Relaxed crystal structures

RhCuAl2 (Fm-3m), relaxed in r2SCAN+rVV10:
{"group": "Fm-3m", "cell": {"a": 5.934}, "sites": [["Al", "8c", 0.25, 0.25, 0.25], ["Rh", "4a", 0, 0, 0], ["Cu", "4b", 0.5, 0.5, 0.5]]}

NiRhAl2 (Fm-3m), relaxed in r2SCAN+rVV10:
{"group": "Fm-3m", "cell": {"a": 5.852}, "sites": [["Al", "8c", 0.25, 0.25, 0.25], ["Rh", "4a", 0, 0, 0], ["Ni", "4b", 0.5, 0.5, 0.5]]}

CoRhAl2 (Fm-3m), relaxed in r2SCAN+rVV10:
{"group": "Fm-3m", "cell": {"a": 5.828}, "sites": [["Al", "8c", 0.25, 0.25, 0.25], ["Rh", "4a", 0, 0, 0], ["Co", "4b", 0.5, 0.5, 0.5]]}

LiRhAl2 (Fm-3m), relaxed in r2SCAN+rVV10:
{"group": "Fm-3m", "cell": {"a": 5.982}, "sites": [["Al", "8c", 0.25, 0.25, 0.25], ["Rh", "4a", 0, 0, 0], ["Li", "4b", 0.5, 0.5, 0.5]]}

NiRhAl2 (P4/mmm), relaxed in r2SCAN+rVV10:
{"group": "P4/mmm", "cell": {"a": 2.933, "c": 5.782}, "sites": [["Ni", "1a", 0, 0, 0], ["Rh", "1b", 0, 0, 0.5], ["Al", "2h", 0.5, 0.5, 0.239]]}

RhCuAl2 (Cmme), relaxed in r2SCAN+rVV10:
{"group": "Cmme", "cell": {"a": 5.064, "b": 8.051, "c": 5.134}, "sites": [["Rh", "4g", 0, 0.25, 0.3217], ["Cu", "4a", 0.25, 0, 0], ["Al", "4b", 0.25, 0, 0.5], ["Al", "4g", 0, 0.25, 0.8261]]}

RhCuGa2 (Cmme), relaxed in r2SCAN+rVV10:
{"group": "Cmme", "cell": {"a": 5.069, "b": 8.145, "c": 5.145}, "sites": [["Rh", "4g", 0, 0.25, 0.3178], ["Cu", "4a", 0.25, 0, 0], ["Ga", "4b", 0.25, 0, 0.5], ["Ga", "4g", 0, 0.25, 0.8269]]}

RhZn2Ga (Cmme), relaxed in r2SCAN+rVV10:
{"group": "Cmme", "cell": {"a": 5.097, "b": 8.275, "c": 5.152}, "sites": [["Rh", "4g", 0, 0.25, 0.2856], ["Zn", "4a", 0.25, 0, 0], ["Zn", "4b", 0.25, 0, 0.5], ["Ga", "4g", 0, 0.25, 0.7832]]}

RhCuGa2 (P21), relaxed in r2SCAN+rVV10:
{"group": "P2_1", "cell": {"a": 4.729, "b": 4.816, "c": 4.767, "beta": 89.27}, "sites": [["Rh", "2a", 0.156, 0.143, 0.8748], ["Cu", "2a", 0.3567, 0.8569, 0.3969], ["Ga", "2a", 0.843, 0.8349, 0.6078], ["Ga", "2a", 0.661, 0.1513, 0.0862]]}

RhCuGa2 (P4222), relaxed in r2SCAN+rVV10:
{"group": "P4_222", "cell": {"a": 5.108, "c": 8.165}, "sites": [["Ga", "2a", 0, 0, 0], ["Cu", "2b", 0.5, 0.5, 0], ["Cu", "2c", 0, 0.5, 0], ["Ga", "2d", 0, 0.5, 0.5], ["Rh", "4n", 0.2102, 0.2102, 0.25], ["Ga", "4o", 0.293, 0.293, 0.75]]}
